Relaxed structures from a DFT study of Ru(EtCp)2 adsorbed on Ru/Si-terminated CsCl-type RuSi(110)

They can include metastable forms and reference structures, such as a clean host or a free molecule. Learned potentials proposed many of the starting structures, and made any amorphous part.

A slab (C14H18Ru57Si56), relaxed in rev-vdW-DF2 with the first 56 atoms held:
145
Lattice="14.3579 0 0 -4.786 11.8446 0 0 0 27.5" pbc="T T F"
Si 3.59 0 6
Si 10.768 0 6
Ru 1.196 0.846 6
Ru 8.375 0.846 6
Si 5.982 1.692 6
Si 13.161 1.692 6
Ru 3.59 2.538 6
Ru 10.768 2.538 6
Si 1.196 3.384 6
Si 8.375 3.384 6
Ru -1.196 4.23 6
Ru 5.982 4.23 6
Si 3.59 5.076 6
Si 10.768 5.076 6
Ru 1.196 5.922 6
Ru 8.375 5.922 6
Si -1.196 6.768 6
Si 5.982 6.768 6
Ru 3.59 7.614 6
Ru 10.768 7.614 6
Si 1.197 8.46 6
Si 8.375 8.46 6
Ru -1.196 9.306 6
Ru 5.982 9.306 6
Si -3.59 10.152 6
Si 3.59 10.152 6
Ru 1.197 10.999 6
Ru 8.375 10.999 6
Si 0 0 8.072
Si 7.179 0 8.072
Ru 4.786 0.846 8.072
Ru 11.965 0.846 8.072
Si 2.393 1.692 8.072
Si 9.572 1.692 8.072
Ru 0 2.538 8.072
Ru 7.179 2.538 8.072
Si 4.786 3.384 8.072
Si 11.965 3.384 8.072
Ru 2.393 4.23 8.072
Ru 9.572 4.23 8.072
Si 0 5.076 8.072
Si 7.179 5.076 8.072
Ru -2.393 5.922 8.072
Ru 4.786 5.922 8.072
Si 2.393 6.768 8.072
Si 9.572 6.768 8.072
Ru 0 7.614 8.072
Ru 7.179 7.614 8.072
Si -2.393 8.46 8.072
Si 4.786 8.46 8.072
Ru 2.393 9.306 8.072
Ru 9.572 9.306 8.072
Si 0 10.152 8.072
Si 7.179 10.152 8.072
Ru -2.393 10.999 8.072
Ru 4.786 10.999 8.072
Ru 1.196 0.845 10.085
Ru 8.381 0.839 10.095
Ru 3.59 2.538 10.088
Ru 10.765 2.54 10.088
Ru -1.197 4.232 10.084
Ru 5.982 4.23 10.089
Ru 1.2 5.922 10.086
Ru 8.374 5.922 10.086
Ru 3.594 7.611 10.09
Ru 10.768 7.615 10.085
Ru -1.195 9.307 10.085
Ru 5.975 9.313 10.094
Ru 1.198 11.002 10.088
Ru 8.373 10.996 10.086
Si 10.769 0.002 10.19
Si 5.981 1.692 10.187
Si 13.162 1.693 10.181
Si 1.195 3.382 10.184
Si 8.375 3.386 10.187
Si 3.588 5.072 10.185
Si 10.769 5.078 10.186
Si -1.198 6.768 10.185
Si 5.985 6.767 10.182
Si 1.192 8.459 10.18
Si 8.379 8.461 10.183
Si -3.589 10.153 10.185
Si 3.589 10.153 10.187
Si -1.198 11.843 10.186
Ru 4.779 0.844 12.126
Ru 11.974 0.852 12.123
Ru -0.003 2.537 12.123
Ru 7.182 2.536 12.125
Ru 2.387 4.224 12.126
Ru 9.573 4.238 12.125
Ru -2.393 5.923 12.124
Ru 4.788 5.915 12.125
Ru -0.003 7.611 12.123
Ru 7.182 7.62 12.121
Ru 2.383 9.3 12.119
Ru 9.577 9.306 12.124
Ru -2.395 10.996 12.124
Ru 4.787 11 12.144
Si 0.005 0.004 12.299
Si 7.163 -0.001 12.264
Si 2.382 1.686 12.292
Si 9.585 1.71 12.274
Si 4.785 3.373 12.277
Si 11.969 3.387 12.298
Si -0.009 5.071 12.292
Si 7.187 5.077 12.282
Si 2.38 6.765 12.265
Si 9.576 6.777 12.292
Si -2.391 8.459 12.295
Si 4.784 8.459 12.258
Si -0.01 10.143 12.295
Si 7.197 10.157 12.268
H 4.784 10.854 14.481
H 4.506 6.22 14.576
H 2.552 9.432 14.895
H 2.711 4.646 14.963
H 6.691 7.762 15.016
H 11.66 0.115 15.261
H 9.196 0.34 15.58
C 4.956 6.428 15.553
C 4.868 11.178 15.55
H 1.876 5.963 15.814
C 6.106 7.252 15.783
C 2.299 4.955 15.94
C 2.909 9.481 15.925
H 6.822 10.28 15.864
C 6.34 11.267 15.932
H 1.48 4.26 16.177
C 4.041 10.242 16.378
C 4.49 5.912 16.81
Ru 4.379 8.108 16.816
C 3.371 4.936 17.028
H 1.44 8.176 17.024
C 2.318 8.817 17.048
H 6.465 11.639 16.96
H 3.804 3.92 17.091
C 6.359 7.26 17.193
H 7.163 7.792 17.696
C 5.365 6.439 17.822
C 4.139 10.041 17.8
H 2.914 5.133 18.012
C 3.079 9.167 18.211
H 4.884 10.488 18.455
H 5.284 6.242 18.889
H 2.884 8.833 19.227

A slab (C14H18Ru57Si56), relaxed in rev-vdW-DF2 with the first 56 atoms held:
145
Lattice="14.3579 0 0 -4.786 11.8446 0 0 0 27.5" pbc="T T F"
Si 3.59 0 6
Si 10.768 0 6
Ru 1.196 0.846 6
Ru 8.375 0.846 6
Si 5.982 1.692 6
Si 13.161 1.692 6
Ru 3.59 2.538 6
Ru 10.768 2.538 6
Si 1.196 3.384 6
Si 8.375 3.384 6
Ru -1.196 4.23 6
Ru 5.982 4.23 6
Si 3.59 5.076 6
Si 10.768 5.076 6
Ru 1.196 5.922 6
Ru 8.375 5.922 6
Si -1.196 6.768 6
Si 5.982 6.768 6
Ru 3.59 7.614 6
Ru 10.768 7.614 6
Si 1.197 8.46 6
Si 8.375 8.46 6
Ru -1.196 9.306 6
Ru 5.982 9.306 6
Si -3.59 10.152 6
Si 3.59 10.152 6
Ru 1.197 10.999 6
Ru 8.375 10.999 6
Si 0 0 8.072
Si 7.179 0 8.072
Ru 4.786 0.846 8.072
Ru 11.965 0.846 8.072
Si 2.393 1.692 8.072
Si 9.572 1.692 8.072
Ru 0 2.538 8.072
Ru 7.179 2.538 8.072
Si 4.786 3.384 8.072
Si 11.965 3.384 8.072
Ru 2.393 4.23 8.072
Ru 9.572 4.23 8.072
Si 0 5.076 8.072
Si 7.179 5.076 8.072
Ru -2.393 5.922 8.072
Ru 4.786 5.922 8.072
Si 2.393 6.768 8.072
Si 9.572 6.768 8.072
Ru 0 7.614 8.072
Ru 7.179 7.614 8.072
Si -2.393 8.46 8.072
Si 4.786 8.46 8.072
Ru 2.393 9.306 8.072
Ru 9.572 9.306 8.072
Si 0 10.152 8.072
Si 7.179 10.152 8.072
Ru -2.393 10.999 8.072
Ru 4.786 10.999 8.072
Ru 1.205 0.844 10.088
Ru 8.376 0.85 10.084
Ru 10.773 2.541 10.085
Ru 3.565 2.569 10.116
Ru -1.192 4.236 10.085
Ru 5.976 4.223 10.088
Ru 1.215 5.895 10.107
Ru 8.368 5.917 10.084
Ru 3.583 7.612 10.088
Ru 10.766 7.609 10.086
Ru -1.199 9.305 10.083
Ru 5.976 9.306 10.084
Ru 1.198 10.997 10.087
Ru 8.378 10.998 10.081
Si 10.769 0 10.186
Si 5.989 1.688 10.185
Si 13.157 1.687 10.175
Si 1.191 3.381 10.21
Si 8.379 3.385 10.185
Si 3.591 5.079 10.203
Si 10.767 5.075 10.185
Si -1.203 6.77 10.184
Si 5.989 6.774 10.179
Si 1.193 8.468 10.183
Si 8.376 8.462 10.184
Si -3.591 10.148 10.188
Si 3.59 10.159 10.185
Si -1.195 11.836 10.183
Ru 4.781 0.846 12.116
Ru 11.966 0.839 12.122
Ru -0.027 2.515 12.12
Ru 7.195 2.537 12.127
Ru 9.574 4.232 12.123
Ru 4.814 5.941 12.12
Ru 11.956 5.921 12.127
Ru -0.002 7.616 12.117
Ru 7.188 7.627 12.123
Ru 2.398 9.315 12.127
Ru 9.57 9.305 12.124
Ru -2.389 10.983 12.126
Ru 4.785 11.006 12.124
Si 2.369 1.651 12.235
Si 4.829 3.377 12.211
Ru 2.387 4.248 12.213
Si -0.035 5.074 12.236
Si 2.39 6.803 12.215
Si 7.177 0.008 12.292
Si 9.59 1.696 12.295
Si 11.948 3.372 12.308
Si 7.203 5.093 12.299
Si 9.567 6.77 12.299
Si -2.4 8.448 12.293
Si 4.807 8.483 12.284
Si 0.004 10.152 12.299
Si 7.18 10.156 12.303
Si 9.562 11.827 12.306
H 2.87 3.34 14.496
C 2.513 4.348 14.727
H 4.431 5.559 14.775
C 3.368 5.49 15.014
H 2.738 8.554 15.083
H 0.34 3.991 15.239
C 1.205 4.65 15.273
H 5.106 7.772 15.387
H 5.04 2.764 15.531
C 2.57 6.514 15.626
C 1.242 5.983 15.781
H 5.707 1.157 15.879
C 2.999 7.912 15.951
H 0.399 6.523 16.21
C 5.357 2.091 16.342
C 4.488 8.064 16.252
H 4.732 9.11 16.485
H 3.404 1.269 16.799
H 6.218 2.557 16.845
H 2.394 8.285 16.793
Ru 2.651 4.703 16.898
H 4.784 7.436 17.106
C 4.209 1.819 17.315
C 3.618 3.042 17.955
H 4.566 1.148 18.119
H 5.336 4.496 18.055
H 1.488 2.416 18.317
C 4.294 4.27 18.272
C 2.259 3.178 18.407
C 3.361 5.155 18.905
C 2.099 4.476 18.992
H 3.573 6.158 19.267
H 1.187 4.874 19.429

A slab (C14H18Ru57Si56), relaxed in rev-vdW-DF2 with the first 56 atoms held:
145
Lattice="14.3579 0 0 -4.786 11.8446 0 0 0 27.5" pbc="T T F"
Si 3.59 0 6
Si 10.768 0 6
Ru 1.196 0.846 6
Ru 8.375 0.846 6
Si 5.982 1.692 6
Si 13.161 1.692 6
Ru 3.59 2.538 6
Ru 10.768 2.538 6
Si 1.196 3.384 6
Si 8.375 3.384 6
Ru -1.196 4.23 6
Ru 5.982 4.23 6
Si 3.59 5.076 6
Si 10.768 5.076 6
Ru 1.196 5.922 6
Ru 8.375 5.922 6
Si -1.196 6.768 6
Si 5.982 6.768 6
Ru 3.59 7.614 6
Ru 10.768 7.614 6
Si 1.197 8.46 6
Si 8.375 8.46 6
Ru -1.196 9.306 6
Ru 5.982 9.306 6
Si -3.59 10.152 6
Si 3.59 10.152 6
Ru 1.197 10.999 6
Ru 8.375 10.999 6
Si 0 0 8.072
Si 7.179 0 8.072
Ru 4.786 0.846 8.072
Ru 11.965 0.846 8.072
Si 2.393 1.692 8.072
Si 9.572 1.692 8.072
Ru 0 2.538 8.072
Ru 7.179 2.538 8.072
Si 4.786 3.384 8.072
Si 11.965 3.384 8.072
Ru 2.393 4.23 8.072
Ru 9.572 4.23 8.072
Si 0 5.076 8.072
Si 7.179 5.076 8.072
Ru -2.393 5.922 8.072
Ru 4.786 5.922 8.072
Si 2.393 6.768 8.072
Si 9.572 6.768 8.072
Ru 0 7.614 8.072
Ru 7.179 7.614 8.072
Si -2.393 8.46 8.072
Si 4.786 8.46 8.072
Ru 2.393 9.306 8.072
Ru 9.572 9.306 8.072
Si 0 10.152 8.072
Si 7.179 10.152 8.072
Ru -2.393 10.999 8.072
Ru 4.786 10.999 8.072
Ru 1.199 0.845 10.081
Ru 8.377 0.844 10.087
Ru 3.598 2.536 10.087
Ru 10.769 2.542 10.085
Ru -1.192 4.233 10.085
Ru 5.958 4.261 10.116
Ru 1.201 5.929 10.085
Ru 8.369 5.915 10.088
Ru 3.609 7.587 10.108
Ru 10.761 7.609 10.084
Ru -1.199 9.301 10.086
Ru 5.976 9.305 10.088
Ru 1.194 10.997 10.083
Ru 8.369 10.998 10.084
Si 10.769 0.005 10.185
Si 5.984 1.684 10.184
Si 13.162 1.692 10.186
Si 1.192 3.379 10.175
Si 8.382 3.38 10.185
Si 3.584 5.073 10.21
Si 10.771 5.077 10.185
Si -1.198 6.767 10.185
Si 5.984 6.771 10.204
Si 1.19 8.462 10.184
Si 8.382 8.466 10.178
Si -3.588 10.154 10.184
Si 3.586 10.16 10.183
Si -1.198 11.84 10.188
Ru 4.79 0.83 12.126
Ru 11.964 0.853 12.124
Ru 0.001 2.531 12.122
Ru 7.174 2.539 12.116
Ru 2.365 4.206 12.119
Ru 9.588 4.229 12.127
Ru -2.391 5.924 12.123
Ru -0.009 7.613 12.127
Ru 7.208 7.633 12.119
Ru 2.392 9.307 12.117
Ru 9.581 9.318 12.123
Ru -2.395 10.997 12.124
Ru 4.79 11.007 12.127
Si 4.762 3.343 12.234
Si 7.222 5.071 12.213
Ru 4.779 5.939 12.213
Si 2.358 6.767 12.235
Si 4.785 8.495 12.215
Si 0 0.003 12.303
Si 7.183 0 12.299
Si 2.383 1.674 12.305
Si 9.57 1.7 12.292
Si 11.982 3.388 12.295
Si -0.018 5.063 12.308
Si 9.596 6.785 12.3
Si -2.399 8.462 12.299
Si -0.007 10.14 12.293
Si 7.2 10.175 12.286
H 5.262 5.028 14.5
C 4.889 6.032 14.726
H 6.789 7.269 14.793
C 5.725 7.184 15.023
H 5.05 10.24 15.082
H 2.715 5.643 15.219
C 3.57 6.315 15.259
H 7.428 9.499 15.411
H 7.425 4.479 15.556
C 4.906 8.198 15.626
C 3.584 7.649 15.767
H 8.097 2.874 15.902
C 5.313 9.603 15.953
H 2.729 8.177 16.186
C 6.796 9.779 16.269
C 7.737 3.803 16.367
H 7.021 10.828 16.506
H 5.785 2.964 16.801
H 4.693 9.967 16.79
H 8.591 4.27 16.881
Ru 4.998 6.388 16.899
H 7.095 9.155 17.125
C 6.581 3.518 17.326
C 5.974 4.736 17.963
H 6.935 2.849 18.133
H 7.675 6.208 18.077
H 3.847 4.088 18.307
C 6.635 5.971 18.286
C 4.609 4.858 18.404
C 5.686 6.846 18.911
C 4.431 6.154 18.988
H 5.886 7.851 19.274
H 3.511 6.543 19.417

A slab (C14H18Ru57Si56), relaxed in rev-vdW-DF2 with the first 56 atoms held:
145
Lattice="14.3579 0 0 -4.786 11.8446 0 0 0 27.5" pbc="T T F"
Si 3.59 0 6
Si 10.768 0 6
Ru 1.196 0.846 6
Ru 8.375 0.846 6
Si 5.982 1.692 6
Si 13.161 1.692 6
Ru 3.59 2.538 6
Ru 10.768 2.538 6
Si 1.196 3.384 6
Si 8.375 3.384 6
Ru -1.196 4.23 6
Ru 5.982 4.23 6
Si 3.59 5.076 6
Si 10.768 5.076 6
Ru 1.196 5.922 6
Ru 8.375 5.922 6
Si -1.196 6.768 6
Si 5.982 6.768 6
Ru 3.59 7.614 6
Ru 10.768 7.614 6
Si 1.197 8.46 6
Si 8.375 8.46 6
Ru -1.196 9.306 6
Ru 5.982 9.306 6
Si -3.59 10.152 6
Si 3.59 10.152 6
Ru 1.197 10.999 6
Ru 8.375 10.999 6
Si 0 0 8.072
Si 7.179 0 8.072
Ru 4.786 0.846 8.072
Ru 11.965 0.846 8.072
Si 2.393 1.692 8.072
Si 9.572 1.692 8.072
Ru 0 2.538 8.072
Ru 7.179 2.538 8.072
Si 4.786 3.384 8.072
Si 11.965 3.384 8.072
Ru 2.393 4.23 8.072
Ru 9.572 4.23 8.072
Si 0 5.076 8.072
Si 7.179 5.076 8.072
Ru -2.393 5.922 8.072
Ru 4.786 5.922 8.072
Si 2.393 6.768 8.072
Si 9.572 6.768 8.072
Ru 0 7.614 8.072
Ru 7.179 7.614 8.072
Si -2.393 8.46 8.072
Si 4.786 8.46 8.072
Ru 2.393 9.306 8.072
Ru 9.572 9.306 8.072
Si 0 10.152 8.072
Si 7.179 10.152 8.072
Ru -2.393 10.999 8.072
Ru 4.786 10.999 8.072
Ru 1.2 0.845 10.081
Ru 8.377 0.844 10.086
Ru 3.598 2.537 10.088
Ru 10.769 2.542 10.084
Ru -1.191 4.233 10.085
Ru 5.959 4.261 10.116
Ru 1.202 5.929 10.086
Ru 8.369 5.916 10.088
Ru 3.608 7.587 10.107
Ru 10.761 7.609 10.084
Ru -1.199 9.301 10.086
Ru 5.976 9.305 10.088
Ru 1.194 10.997 10.083
Ru 8.369 10.998 10.084
Si 10.769 0.006 10.185
Si 5.984 1.684 10.184
Si 13.162 1.692 10.186
Si 1.193 3.38 10.176
Si 8.382 3.38 10.185
Si 3.584 5.073 10.211
Si 10.772 5.077 10.185
Si -1.197 6.768 10.185
Si 5.984 6.771 10.203
Si 1.19 8.462 10.184
Si 8.383 8.466 10.179
Si -3.588 10.155 10.184
Si 3.586 10.16 10.183
Si -1.197 11.841 10.188
Ru 4.79 0.831 12.126
Ru 11.964 0.854 12.124
Ru 0.002 2.532 12.122
Ru 7.174 2.538 12.116
Ru 2.367 4.207 12.12
Ru 9.589 4.229 12.126
Ru -2.39 5.924 12.123
Ru -0.008 7.614 12.127
Ru 7.207 7.633 12.12
Ru 2.391 9.307 12.117
Ru 9.582 9.319 12.123
Ru -2.394 10.997 12.124
Ru 4.791 11.007 12.127
Si 4.763 3.344 12.236
Si 7.223 5.069 12.21
Ru 4.781 5.941 12.213
Si 2.359 6.767 12.239
Si 4.783 8.495 12.212
Si 0.001 0.004 12.303
Si 7.183 0 12.299
Si 2.384 1.675 12.306
Si 9.57 1.7 12.292
Si 11.983 3.389 12.295
Si -0.017 5.064 12.308
Si 9.596 6.786 12.3
Si -2.398 8.462 12.299
Si -0.007 10.14 12.293
Si 7.201 10.176 12.283
H 5.311 5.042 14.507
C 4.929 6.043 14.731
H 6.816 7.303 14.764
C 5.755 7.209 15.005
H 5.057 10.255 15.04
H 2.767 5.634 15.251
C 3.614 6.316 15.277
H 7.439 9.527 15.374
H 7.542 4.606 15.541
C 4.931 8.218 15.608
C 3.618 7.654 15.772
H 8.304 3.045 15.903
C 5.326 9.63 15.918
H 2.762 8.177 16.196
C 6.809 9.821 16.228
C 7.899 3.96 16.358
H 7.027 10.876 16.444
H 5.995 3.031 16.822
H 4.706 9.999 16.752
H 8.73 4.48 16.857
Ru 5.063 6.425 16.899
H 7.112 9.215 17.096
C 6.768 3.628 17.333
C 6.112 4.821 17.966
H 7.163 2.984 18.141
H 7.75 6.363 18.063
H 4.015 4.088 18.326
C 6.722 6.084 18.279
C 4.745 4.889 18.414
C 5.742 6.923 18.905
C 4.517 6.18 18.992
H 5.902 7.937 19.26
H 3.584 6.534 19.424
